Relaxed structures: I41/amd In2S3(001) on Pnma BaCO3(101)

2 cells of In2S3(001) on 2 of BaCO3(101), with [110] along [010]; the film is strained by +0.9% and −1.5% in the plane and +0.4% along its normal. The learned potential PET-MAD placed the film on the substrate, for up to three pairs of terminations. DFT then relaxed up to 6 Å on each side of the interface, with the rest of the substrate held and the rest of the film rigid, and the same atoms of each slab alone.

The interface (32 Ba, 32 C, 48 In, 96 O and 72 S atoms), relaxed in r2SCAN+rVV10:
280
Lattice="10.6455 0 0 0 10.9029 0 0 0 57.6" pbc="T T F"
O 2.86 10.708 6.887
O 5.108 10.702 6.897
O 8.183 10.708 6.887
O 10.431 10.702 6.897
C 3.984 0.339 7.187
C 9.306 0.339 7.187
Ba 1.323 2.091 7.252
Ba 6.646 2.091 7.252
O 0.213 4.519 7.703
O 2.439 4.506 7.718
O 5.535 4.519 7.703
O 7.762 4.506 7.718
O 3.985 1.497 7.799
O 9.307 1.497 7.799
C 1.327 5.086 7.977
C 6.65 5.086 7.977
Ba 1.328 8.829 7.993
Ba 6.651 8.829 7.993
O 1.331 6.248 8.576
O 6.654 6.248 8.576
O 3.989 8.286 8.84
O 9.312 8.286 8.84
Ba 3.989 5.659 9.601
Ba 9.312 5.659 9.601
C 3.989 9.294 9.636
C 9.312 9.294 9.636
O 1.33 2.111 9.872
O 6.653 2.111 9.872
O 2.875 9.822 10.016
O 5.105 9.817 10.021
O 8.197 9.822 10.016
O 10.428 9.817 10.021
C 1.33 3.216 10.548
C 6.653 3.216 10.548
Ba 3.992 1.452 10.58
Ba 9.315 1.452 10.58
O 2.446 3.745 10.905
O 7.769 3.745 10.905
O 0.215 3.75 10.899
O 5.538 3.75 10.899
O 2.871 7.011 11.92
O 5.113 7.011 11.92
O 8.194 7.011 11.92
O 10.436 7.011 11.92
Ba 1.331 9.323 12.243
Ba 6.653 9.323 12.243
C 3.992 7.542 12.292
C 9.315 7.542 12.292
O 0.21 0.952 12.784
O 2.452 0.952 12.784
O 5.532 0.952 12.784
O 7.774 0.952 12.784
O 3.992 8.628 12.996
O 9.315 8.628 12.996
Ba 1.331 5.095 13.103
Ba 6.653 5.095 13.103
C 1.331 1.482 13.157
C 6.653 1.482 13.157
O 1.331 2.512 13.941
O 6.653 2.512 13.941
O 3.992 4.622 14.012
O 9.315 4.622 14.012
Ba 3.992 2.038 14.85
Ba 9.315 2.038 14.85
C 3.992 5.652 14.796
C 9.315 5.652 14.796
O 1.331 9.408 14.957
O 6.653 9.408 14.957
O 2.871 6.181 15.169
O 5.113 6.181 15.169
O 8.194 6.181 15.169
O 10.436 6.181 15.169
Ba 3.992 8.714 15.71
Ba 9.315 8.714 15.71
C 1.331 10.495 15.661
C 6.653 10.495 15.661
O 0.21 0.122 16.033
O 2.452 0.122 16.033
O 5.532 0.122 16.033
O 7.774 0.122 16.033
O 2.871 3.404 17.05
O 5.113 3.404 17.05
O 8.194 3.404 17.05
O 10.436 3.404 17.05
C 3.992 3.935 17.422
C 9.315 3.935 17.422
Ba 1.331 5.716 17.373
Ba 6.653 5.716 17.373
O 0.21 8.248 17.914
O 2.452 8.248 17.914
O 5.532 8.248 17.914
O 7.774 8.248 17.914
O 3.992 5.021 18.126
O 9.315 5.021 18.126
Ba 1.331 1.488 18.233
Ba 6.653 1.488 18.233
C 1.331 8.778 18.287
C 6.653 8.778 18.287
O 3.992 1.014 19.142
O 9.315 1.014 19.142
O 1.331 9.807 19.071
O 6.653 9.807 19.071
C 3.992 2.044 19.926
C 9.315 2.044 19.926
Ba 3.992 9.334 19.98
Ba 9.315 9.334 19.98
O 1.331 5.801 20.087
O 6.653 5.801 20.087
O 2.871 2.574 20.299
O 5.113 2.574 20.299
O 8.194 2.574 20.299
O 10.436 2.574 20.299
Ba 3.992 5.106 20.84
Ba 9.315 5.106 20.84
C 1.331 6.887 20.791
C 6.653 6.887 20.791
O 0.212 7.422 21.141
O 2.442 7.403 21.189
O 5.545 7.427 21.16
O 7.776 7.402 21.168
O 2.872 10.671 22.133
O 5.11 10.621 22.221
O 10.444 10.677 22.236
O 8.211 10.694 22.3
C 3.989 0.297 22.487
Ba 1.33 2.099 22.495
Ba 6.671 2.1 22.528
C 9.343 0.306 22.649
O 5.569 4.765 22.898
O 7.79 4.597 23.041
O 0.265 4.675 23.038
O 3.997 1.444 23.087
O 2.491 4.555 23.211
O 9.375 1.384 23.358
C 6.682 5.167 23.388
Ba 1.302 8.72 23.435
Ba 6.683 8.679 23.409
C 1.371 5.138 23.515
O 1.369 6.14 24.316
O 6.7 6.117 24.258
O 4.032 7.99 24.313
O 9.339 8.114 24.257
C 4.053 9.09 25.003
Ba 4.122 5.488 25.178
Ba 9.274 5.524 25.159
O 2.965 9.738 25.213
O 1.556 1.912 25.271
O 5.774 3.35 25.26
O 6.959 1.477 25.362
C 9.247 8.712 25.401
O 5.18 9.561 25.417
C 6.876 2.765 25.554
O 9.886 9.771 25.644
Ba 4.221 1.13 25.684
C 1.602 3.024 25.923
O 7.899 3.409 25.977
O 0.591 3.775 26.014
Ba 9.605 1.39 26.125
O 8.446 8.144 26.277
O 2.743 3.336 26.514
S 8.503 5.71 28.43
S 0.331 8.125 28.361
In 8.36 8.421 28.446
S 5.555 2.669 28.497
S 3.133 0.304 28.571
S 8.255 0.081 28.819
In 2.97 2.997 28.763
S 5.802 8.45 28.809
S 0.406 2.986 28.938
S 2.933 5.554 28.866
In 0.353 5.609 29.031
In 5.665 0.106 29.067
In 7.095 4.167 29.786
In 1.721 9.564 29.815
S 8.415 8.354 31.268
S 0.429 0.118 31.417
In 8.469 0.088 31.404
In 0.399 2.784 31.438
S 8.387 2.765 31.421
S 3.043 2.944 31.405
In 3.118 5.615 31.416
S 5.759 5.576 31.4
In 5.805 8.2 31.373
S 3.13 8.261 31.423
S 0.445 5.5 31.542
S 5.802 0.009 31.558
In 4.377 1.522 32.904
In 9.663 7.009 32.901
S 8.443 0.16 33.96
S 0.406 2.781 33.959
S 3.12 5.612 33.96
S 5.728 8.232 33.959
In 0.335 0.231 34.102
In 8.512 2.709 34.095
In 5.658 5.683 34.102
In 3.19 8.16 34.095
S 5.864 2.965 34.242
S 8.307 5.426 34.237
S 0.541 8.417 34.242
S 2.984 10.878 34.237
S 8.312 2.96 36.72
S 5.86 5.424 36.723
S 2.99 8.411 36.72
S 0.537 10.876 36.723
In 3.192 0.221 36.862
In 5.657 2.709 36.863
In 8.514 5.673 36.862
In 0.335 8.161 36.863
S 5.727 0.156 37
S 3.123 2.775 37
S 0.405 5.607 37
S 8.445 8.227 37
In 9.747 1.468 38.079
In 4.425 6.919 38.079
S 3.112 0.153 39.519
S 5.732 2.781 39.521
S 8.434 5.605 39.519
S 0.41 8.233 39.521
In 5.752 0.108 39.556
S 8.392 0.053 39.589
In 3.091 2.827 39.556
S 0.452 2.884 39.595
S 3.069 5.505 39.589
In 0.429 5.559 39.556
S 5.775 8.336 39.595
In 8.414 8.278 39.556
In 7.083 4.195 41.04
In 1.761 9.646 41.04
S 5.781 0.056 42.113
S 3.066 2.88 42.112
S 0.459 5.507 42.113
S 8.389 8.332 42.112
In 2.992 5.435 42.246
In 8.315 10.887 42.246
In 0.53 2.953 42.251
In 5.853 8.404 42.251
S 0.324 0.242 42.39
S 8.52 2.695 42.392
S 5.646 5.693 42.39
S 3.197 8.147 42.392
S 8.518 0.237 44.87
S 0.324 2.702 44.875
S 3.195 5.688 44.87
S 5.647 8.153 44.875
In 8.318 2.955 45.016
In 5.846 5.433 45.012
In 2.996 8.406 45.016
In 0.523 10.884 45.012
S 3.061 0.053 45.153
S 5.778 2.884 45.152
S 8.384 5.505 45.153
S 0.456 8.335 45.152
In 1.762 4.196 46.231
In 7.085 9.648 46.231
S 5.699 0.199 47.621
S 3.141 2.732 47.617
S 0.376 5.651 47.621
S 8.464 8.184 47.617
In 3.037 0.04 47.72
S 0.414 0.081 47.706
In 5.803 2.891 47.72
S 8.427 2.85 47.709
S 5.737 5.532 47.706
In 8.359 5.491 47.72
In 0.48 8.343 47.72
S 3.104 8.302 47.709
In 9.747 1.468 49.373
In 4.424 6.919 49.373
In 5.759 0.116 50.147
In 3.08 2.821 50.144
In 0.436 5.567 50.147
In 8.402 8.273 50.144
S 3.181 0.216 50.263
S 5.658 2.719 50.264
S 8.504 5.668 50.263
S 0.335 8.17 50.264
S 0.56 2.991 50.718
S 2.959 5.402 50.712
S 5.882 8.442 50.718
S 8.282 10.854 50.712

The strained slab of I41/amd In2S3(001) alone (48 In and 72 S atoms), relaxed in r2SCAN+rVV10:
120
Lattice="10.6455 0 0 0 10.9029 0 0 0 35.84" pbc="T T F"
S 3.202 0.272 6.761
S 5.61 2.691 6.762
S 8.525 5.724 6.761
S 0.287 8.142 6.761
S 8.299 0.003 7.209
S 0.513 2.96 7.211
S 2.976 5.454 7.21
S 5.835 8.412 7.21
In 5.724 0.113 7.322
In 3.087 2.851 7.321
In 0.402 5.564 7.322
In 8.41 8.303 7.321
In 7.067 4.209 8.112
In 1.744 9.659 8.112
S 0.426 0.142 9.771
In 8.439 0.169 9.753
In 0.373 2.79 9.754
S 8.385 2.818 9.768
In 3.116 5.621 9.753
S 5.749 5.594 9.771
In 5.696 8.242 9.754
S 3.063 8.27 9.768
S 5.773 0.033 9.856
S 3.038 2.928 9.855
S 0.451 5.484 9.856
S 8.361 8.379 9.856
In 4.407 1.482 11.29
In 9.73 6.933 11.29
S 8.425 0.172 12.319
S 0.387 2.793 12.318
S 3.102 5.623 12.319
S 5.71 8.244 12.318
In 0.317 0.243 12.461
In 8.494 2.72 12.454
In 5.639 5.694 12.461
In 3.171 8.172 12.454
S 5.845 2.977 12.601
S 8.289 5.438 12.596
S 0.522 8.428 12.601
S 2.966 10.889 12.596
S 8.294 2.971 15.079
S 5.841 5.436 15.082
S 2.971 8.423 15.079
S 0.518 10.888 15.082
In 3.173 0.233 15.221
In 5.639 2.721 15.222
In 8.496 5.684 15.221
In 0.316 8.172 15.222
S 5.709 0.167 15.359
S 3.104 2.787 15.359
S 0.386 5.619 15.359
S 8.427 8.239 15.359
In 9.729 1.479 16.438
In 4.406 6.931 16.438
In 5.733 0.119 17.915
S 8.373 0.065 17.948
S 3.093 0.165 17.878
In 3.072 2.838 17.915
S 5.714 2.793 17.88
S 3.05 5.516 17.948
In 0.41 5.571 17.915
S 8.416 5.617 17.878
S 0.391 8.245 17.88
In 8.395 8.29 17.915
S 0.433 2.896 17.954
S 5.756 8.348 17.954
In 7.065 4.206 19.399
In 1.742 9.658 19.399
S 5.763 0.067 20.472
S 3.047 2.892 20.471
S 0.44 5.519 20.472
S 8.37 8.343 20.471
In 0.511 2.964 20.61
In 2.973 5.447 20.605
In 5.834 8.416 20.61
In 8.296 10.898 20.605
S 0.305 0.254 20.749
S 5.628 5.705 20.749
S 8.501 2.707 20.751
S 3.178 8.159 20.751
S 8.499 0.248 23.229
S 0.305 2.714 23.234
S 3.177 5.7 23.229
S 5.628 8.165 23.234
In 8.3 2.966 23.375
In 5.827 5.444 23.371
In 2.977 8.418 23.375
In 0.504 10.896 23.371
S 3.042 0.065 23.512
S 5.76 2.896 23.511
S 8.365 5.516 23.512
S 0.437 8.347 23.511
In 1.743 4.208 24.59
In 7.066 9.659 24.59
S 5.68 0.211 25.98
S 3.123 2.744 25.976
S 0.358 5.662 25.98
S 8.445 8.196 25.976
S 0.395 0.093 26.065
In 3.018 0.051 26.079
In 5.784 2.903 26.079
S 8.409 2.862 26.067
S 5.718 5.544 26.065
In 8.341 5.503 26.079
S 3.086 8.314 26.067
In 0.462 8.354 26.079
In 9.728 1.479 27.732
In 4.405 6.931 27.732
In 5.74 0.127 28.506
In 3.061 2.833 28.503
In 0.418 5.579 28.506
In 8.384 8.284 28.503
S 3.163 0.228 28.622
S 5.639 2.73 28.623
S 8.486 5.679 28.622
S 0.317 8.182 28.623
S 0.541 3.002 29.077
S 2.941 5.414 29.071
S 5.864 8.454 29.077
S 8.263 10.866 29.071
